Relaxed structures: Ima2 Sr2In2O5(100) on I-42d CuGaSe2(101)

2 cells of Sr2In2O5(100) on 2 of CuGaSe2(101), with [001] along [010]; the film is strained by +2.1% and −3.9% in the plane and +0.8% along its normal. The learned potential PET-MAD placed the film on the substrate, for up to three pairs of terminations. DFT then relaxed up to 6 Å on each side of the interface, with the rest of the substrate held and the rest of the film rigid, and the same atoms of each slab alone.

The interface (20 Cu, 20 Ga, 24 In, 60 O, 40 Se and 24 Sr atoms), relaxed in r2SCAN+rVV10:
188
Lattice="5.5943 0 0 0 12.3769 0 0 0 64" pbc="T T F"
Se 3.815 1.667 7.375
Se 1.018 7.855 7.375
Cu 5.514 0.382 8.065
Cu 2.717 6.571 8.065
Cu 5.272 2.949 8.66
Cu 2.475 9.137 8.66
Se 4.3 5.226 8.957
Se 1.503 11.415 8.957
Ga 2.882 1.01 9.466
Ga 0.085 7.199 9.466
Se 1.42 2.841 10.211
Se 4.217 9.029 10.211
Ga 2.802 4.752 10.808
Ga 0.004 10.941 10.808
Se 4.192 0.419 11.446
Se 1.395 6.607 11.446
Cu 5.589 2.265 12.05
Cu 2.792 8.454 12.05
Se 4.217 4.126 12.673
Se 1.42 10.314 12.673
Cu 0 5.989 13.297
Cu 2.797 12.177 13.297
Se 1.399 1.654 13.901
Se 4.196 7.842 13.901
Ga 2.797 3.527 14.544
Ga 0 9.715 14.544
Se 1.377 5.39 15.168
Se 4.174 11.579 15.168
Ga 0 1.065 15.792
Ga 2.797 7.253 15.792
Se 4.196 2.938 16.435
Se 1.399 9.126 16.435
Cu 0 4.791 17.04
Cu 2.797 10.98 17.04
Se 1.42 0.466 17.663
Se 4.217 6.654 17.663
Cu 2.797 2.329 18.287
Cu 0 8.518 18.287
Se 1.399 4.183 18.892
Se 4.196 10.371 18.892
Ga 2.797 6.055 19.535
Ga 0 12.244 19.535
Se 4.174 1.73 20.159
Se 1.377 7.919 20.159
Ga 0 3.593 20.782
Ga 2.797 9.782 20.782
Se 4.196 5.466 21.425
Se 1.399 11.655 21.425
Cu 2.797 1.131 22.03
Cu 0 7.32 22.03
Se 1.42 2.994 22.654
Se 4.217 9.183 22.654
Cu 2.797 4.858 23.277
Cu 0 11.046 23.277
Se 4.196 0.523 23.882
Se 1.399 6.711 23.882
Ga 0 2.396 24.525
Ga 2.797 8.584 24.525
Se 4.174 4.259 25.149
Se 1.377 10.447 25.149
Ga 0 6.122 25.773
Ga 2.797 12.31 25.773
Se 1.375 1.775 26.448
Se 4.218 8.012 26.404
Cu 0.015 9.862 27.033
Cu 2.843 3.569 27.053
Se 1.52 5.523 27.512
Se 4.245 11.728 27.635
Cu 2.8 7.407 28.227
Cu 0.05 1.198 28.409
Se 1.384 9.2 28.887
Se 4.186 2.993 29.051
Ga 0.005 4.913 29.224
Ga 2.789 11.088 29.453
Se 1.682 0.702 30.119
Se 4.147 6.694 30.068
Ga 5.538 8.558 30.739
Se 1.438 3.98 30.977
Se 4.066 10.408 31.393
Ga 4.586 3.174 31.581
In 0.209 12.354 32.078
O 0.623 7.891 32.292
In 0.45 5.841 32.391
O 4.732 1.677 32.609
O 4.37 4.557 32.774
O 0.677 11.645 33.938
O 3.294 9.223 34.24
O 1.175 5.545 34.255
Sr 3.421 6.509 34.368
Sr 0.714 9.131 34.465
Sr 3.317 11.715 34.453
Sr 0.43 3.106 34.561
O 2.135 1.227 35.827
O 4.908 1.556 36.09
O 4.47 4.631 36.12
O 4.934 7.593 36.093
In 0.584 12.209 36.202
In 0.614 5.91 36.319
O 2.083 7.43 36.254
In 3.419 9.098 36.333
In 3.312 2.887 36.441
O 4.655 10.836 36.484
O 1.881 10.57 36.554
O 1.672 4.107 36.721
Sr 3.352 6.173 37.988
Sr 0.586 8.854 37.994
Sr 3.303 12.274 37.997
Sr 0.472 2.58 38.147
O 0.762 0.236 38.525
O 3.559 2.383 38.526
O 0.762 6.425 38.525
O 3.559 8.572 38.526
In 3.159 3.262 40.311
O 1.057 3.565 40.311
O 3.854 5.244 40.311
In 0.36 5.546 40.31
In 3.159 9.45 40.311
O 1.057 9.753 40.311
O 3.854 11.432 40.311
In 0.36 11.735 40.31
O 0.759 0.238 42.095
O 3.561 2.383 42.096
O 0.759 6.427 42.095
O 3.561 8.571 42.096
Sr 0.527 2.672 42.594
Sr 3.325 6.137 42.593
Sr 0.527 8.861 42.594
Sr 3.325 12.325 42.593
O 1.947 4.375 44.046
O 4.741 4.437 44.048
O 1.947 10.563 44.046
O 4.741 10.625 44.048
In 3.367 2.857 44.306
In 0.571 5.951 44.307
In 3.367 9.046 44.306
In 0.571 12.14 44.307
O 1.946 1.34 44.568
O 4.745 1.283 44.564
O 1.946 7.528 44.568
O 4.745 7.471 44.564
Sr 0.527 3.04 46.019
Sr 3.325 5.768 46.021
Sr 0.527 9.228 46.019
Sr 3.325 11.957 46.021
O 3.56 3.33 46.517
O 0.761 5.478 46.519
O 3.56 9.519 46.517
O 0.761 11.666 46.519
In 0.361 0.168 48.304
O 3.854 0.471 48.304
O 1.057 2.15 48.303
In 3.157 2.452 48.303
In 0.361 6.356 48.304
O 3.854 6.659 48.304
O 1.057 8.338 48.303
In 3.157 8.641 48.303
O 3.557 3.333 50.087
O 0.764 5.477 50.089
O 3.557 9.521 50.087
O 0.764 11.665 50.089
Sr 0.527 3.043 50.586
Sr 3.324 5.766 50.587
Sr 0.527 9.231 50.586
Sr 3.324 11.955 50.587
O 4.73 1.274 51.934
O 4.73 7.462 51.934
O 1.952 1.369 52.04
O 1.952 7.558 52.04
In 0.579 6.002 52.21
In 0.579 12.191 52.21
In 3.378 2.912 52.375
In 3.378 9.1 52.375
O 4.787 4.493 52.535
O 4.787 10.682 52.535
O 1.988 4.504 52.574
O 1.988 10.692 52.574
Sr 3.384 0.108 53.898
Sr 3.384 6.296 53.898
Sr 0.498 2.772 54.223
Sr 0.498 8.961 54.223
O 3.568 2.417 54.394
O 3.568 8.606 54.394
O 0.623 0.334 54.6
O 0.623 6.523 54.6
In 0.602 5.449 56.244
In 0.602 11.637 56.244
O 0.625 3.589 56.603
O 0.625 9.778 56.603

The strained slab of Ima2 Sr2In2O5(100) alone (24 In, 60 O and 24 Sr atoms), relaxed in r2SCAN+rVV10:
108
Lattice="5.5943 0 0 0 12.3769 0 0 0 38.4" pbc="T T F"
O 3.393 5.356 7.063
O 0.544 2.709 7.238
In 1.745 4.38 7.473
Sr 4.629 3.958 8.51
O 0.643 5.798 8.628
Sr 3.717 7.05 8.725
In 1.06 1.568 8.931
O 3.432 9.443 8.887
O 0.843 11.86 8.885
O 2.571 3.006 8.995
Sr 3.625 11.826 9.187
Sr 0.892 9.305 9.288
O 5.069 1.588 10.414
O 2.256 7.372 10.708
O 5.117 7.733 10.725
O 2.281 1.007 10.812
In 0.746 5.881 10.825
O 4.673 4.557 10.994
In 3.309 2.905 11.051
In 3.505 9.083 11.082
In 0.667 12.057 11.131
O 4.585 10.903 11.256
O 1.829 10.33 11.36
O 1.921 4.321 11.666
Sr 3.426 6.081 12.614
Sr 0.491 2.734 12.682
Sr 0.626 8.71 12.784
Sr 3.324 12.309 12.816
O 0.803 0.218 13.217
O 3.599 2.365 13.218
O 0.803 6.406 13.217
O 3.599 8.553 13.218
In 3.199 3.244 15.003
O 1.098 3.546 15.003
O 3.894 5.226 15.003
In 0.401 5.528 15.002
In 3.199 9.432 15.003
O 1.098 9.735 15.003
O 3.894 11.414 15.003
In 0.401 11.717 15.002
O 0.8 0.22 16.787
O 3.602 2.364 16.788
O 0.8 6.408 16.787
O 3.602 8.553 16.788
Sr 0.567 2.654 17.286
Sr 3.365 6.118 17.285
Sr 0.567 8.842 17.286
Sr 3.365 12.307 17.285
O 1.987 4.356 18.738
O 4.781 4.418 18.739
O 1.987 10.545 18.738
O 4.781 10.607 18.739
In 3.408 2.839 18.998
In 0.611 5.933 18.999
In 3.408 9.027 18.998
In 0.611 12.121 18.999
O 1.987 1.321 19.26
O 4.786 1.265 19.256
O 1.987 7.51 19.26
O 4.786 7.453 19.256
Sr 0.567 3.021 20.711
Sr 3.366 5.75 20.713
Sr 0.567 9.21 20.711
Sr 3.366 11.938 20.713
O 3.6 3.312 21.209
O 0.802 5.459 21.21
O 3.6 9.5 21.209
O 0.802 11.648 21.21
In 0.402 0.149 22.996
O 3.895 0.452 22.996
O 1.097 2.131 22.995
In 3.198 2.434 22.995
In 0.402 6.338 22.996
O 3.895 6.641 22.996
O 1.097 8.32 22.995
In 3.198 8.622 22.995
O 3.597 3.314 24.779
O 0.805 5.459 24.781
O 3.597 9.503 24.779
O 0.805 11.647 24.781
Sr 0.568 3.024 25.278
Sr 3.365 5.748 25.279
Sr 0.568 9.213 25.278
Sr 3.365 11.936 25.279
O 4.771 1.255 26.626
O 4.771 7.444 26.626
O 1.992 1.351 26.732
O 1.992 7.539 26.732
In 0.62 5.984 26.902
In 0.62 12.172 26.902
In 3.418 2.893 27.067
In 3.418 9.082 27.067
O 4.828 4.475 27.227
O 4.828 10.663 27.227
O 2.029 4.485 27.266
O 2.029 10.674 27.266
Sr 3.425 0.089 28.589
Sr 3.425 6.278 28.589
Sr 0.539 2.754 28.915
Sr 0.539 8.943 28.915
O 3.608 2.399 29.086
O 3.608 8.587 29.086
O 0.663 0.316 29.292
O 0.663 6.504 29.292
In 0.642 5.43 30.936
In 0.642 11.619 30.936
O 0.665 3.571 31.295
O 0.665 9.759 31.295

The interface (20 Cu, 20 Ga, 24 In, 60 O, 40 Se and 24 Sr atoms), relaxed in r2SCAN+rVV10:
188
Lattice="5.5943 0 0 0 12.3769 0 0 0 64" pbc="T T F"
Se 4.212 5.305 7.485
Se 1.415 11.493 7.485
Se 1.314 2.914 8.496
Se 4.111 9.103 8.496
Ga 2.404 0.838 8.674
Ga 5.201 7.027 8.674
Ga 2.785 4.657 9.27
Ga 5.582 10.845 9.27
Se 4.281 0.423 10.049
Se 1.484 6.612 10.049
Cu 0.112 2.336 10.489
Cu 2.91 8.524 10.489
Se 4.198 4.105 11.187
Se 1.401 10.294 11.187
Cu 5.562 5.978 11.802
Cu 2.765 12.167 11.802
Se 1.393 1.666 12.421
Se 4.191 7.855 12.421
Ga 2.797 3.527 13.062
Ga 0 9.715 13.062
Se 1.377 5.39 13.685
Se 4.174 11.579 13.685
Ga 0 1.065 14.309
Ga 2.797 7.253 14.309
Se 4.196 2.938 14.952
Se 1.399 9.126 14.952
Cu 0 4.791 15.557
Cu 2.797 10.98 15.557
Se 1.42 0.466 16.181
Se 4.217 6.654 16.181
Cu 2.797 2.329 16.804
Cu 0 8.518 16.804
Se 1.399 4.183 17.409
Se 4.196 10.371 17.409
Ga 2.797 6.055 18.052
Ga 0 12.244 18.052
Se 4.174 1.73 18.676
Se 1.377 7.919 18.676
Ga 0 3.593 19.299
Ga 2.797 9.782 19.299
Se 4.196 5.466 19.942
Se 1.399 11.655 19.942
Cu 2.797 1.131 20.547
Cu 0 7.32 20.547
Se 1.42 2.994 21.171
Se 4.217 9.183 21.171
Cu 2.797 4.858 21.795
Cu 0 11.046 21.795
Se 4.196 0.523 22.399
Se 1.399 6.711 22.399
Ga 0 2.396 23.042
Ga 2.797 8.584 23.042
Se 4.174 4.259 23.666
Se 1.377 10.447 23.666
Ga 0 6.122 24.29
Ga 2.797 12.31 24.29
Se 1.399 1.806 24.933
Se 4.196 7.995 24.933
Cu 2.797 3.66 25.537
Cu 0 9.848 25.537
Se 1.42 5.523 26.161
Se 4.217 11.711 26.161
Cu 0.059 1.147 26.81
Cu 2.791 7.383 26.793
Se 4.244 3.026 27.284
Se 1.407 9.259 27.387
Ga 0.04 4.841 28.033
Ga 2.85 11.111 28.086
Se 4.221 6.775 28.594
Se 1.427 0.579 28.68
Ga 2.886 2.467 29.195
Ga 0.007 8.722 29.276
Se 1.421 4.272 29.921
Se 4.114 10.452 30.035
Cu 2.482 6.404 30.121
Cu 5.562 12.289 30.564
Se 4.476 2.057 30.94
Se 1.074 7.919 31.276
In 4.227 6.617 32.082
O 1.207 11.896 32.057
In 2.834 0.739 32.331
Cu 0.775 3.626 32.791
Cu 0.925 10.262 32.819
O 5.226 5.025 32.884
O 1.8 2.272 33.376
O 3.421 7.094 33.93
O 3.749 12.373 33.991
O 0.473 9.103 34.129
Sr 3.689 3.631 34.296
Sr 3.623 9.701 34.435
Sr 0.584 0.329 34.518
Sr 0.886 6.665 34.461
O 2.271 4.82 35.887
O 4.77 2.087 36.018
O 5.079 5.063 36.014
O 2.144 11.058 36.028
In 3.486 0.318 36.18
In 3.573 6.543 36.208
O 4.955 11.181 36.175
In 0.785 3.396 36.313
In 0.723 9.539 36.252
O 2.003 7.859 36.493
O 1.966 1.69 36.59
O 4.817 8.146 36.624
Sr 3.51 3.598 37.916
Sr 0.684 0.018 37.994
Sr 0.662 6.351 37.974
Sr 3.471 9.785 37.955
O 0.91 3.865 38.446
O 3.708 6.013 38.445
O 0.91 10.054 38.446
O 3.708 12.201 38.445
In 3.306 0.702 40.23
O 1.205 1.005 40.231
O 4.003 2.684 40.231
In 0.51 2.987 40.231
In 3.306 6.89 40.23
O 1.205 7.193 40.231
O 4.003 8.872 40.231
In 0.51 9.175 40.231
O 0.913 3.866 42.016
O 3.705 6.01 42.015
O 0.913 10.054 42.016
O 3.705 12.199 42.015
Sr 0.676 0.112 42.514
Sr 3.473 3.577 42.514
Sr 0.676 6.3 42.514
Sr 3.473 9.765 42.514
O 2.092 1.812 43.968
O 4.892 1.874 43.966
O 2.092 8 43.968
O 4.892 8.062 43.966
In 3.516 0.297 44.227
In 0.718 3.391 44.226
In 3.516 6.486 44.227
In 0.718 9.58 44.226
O 4.892 4.909 44.488
O 2.097 4.965 44.484
O 4.892 11.097 44.488
O 2.097 11.154 44.484
Sr 0.677 0.48 45.941
Sr 3.473 3.209 45.939
Sr 0.677 6.669 45.941
Sr 3.473 9.397 45.939
O 3.707 0.771 46.438
O 0.911 2.918 46.438
O 3.707 6.959 46.438
O 0.911 9.107 46.438
In 0.509 3.796 48.223
O 4.002 4.099 48.224
O 1.206 5.778 48.224
In 3.307 6.081 48.224
In 0.509 9.985 48.223
O 4.002 10.287 48.224
O 1.206 11.966 48.224
In 3.307 12.269 48.224
O 3.71 0.772 50.009
O 0.908 2.916 50.008
O 3.71 6.96 50.009
O 0.908 9.104 50.008
Sr 0.675 0.482 50.507
Sr 3.473 3.206 50.506
Sr 0.675 6.671 50.507
Sr 3.473 9.394 50.506
O 2.082 4.975 51.854
O 2.082 11.164 51.854
O 4.898 4.879 51.96
O 4.898 11.068 51.96
In 3.525 0.246 52.13
In 3.525 6.435 52.13
In 0.729 3.337 52.295
In 0.729 9.525 52.295
O 4.934 1.745 52.494
O 2.139 1.755 52.456
O 2.139 7.944 52.456
O 4.934 7.933 52.494
Sr 0.736 6.141 53.818
Sr 0.736 12.329 53.818
Sr 3.444 3.476 54.143
Sr 3.444 9.665 54.143
O 0.919 3.831 54.314
O 0.919 10.02 54.314
O 3.568 5.915 54.52
O 3.568 12.103 54.52
In 3.547 0.8 56.164
In 3.547 6.988 56.164
O 3.57 2.659 56.523
O 3.57 8.848 56.523
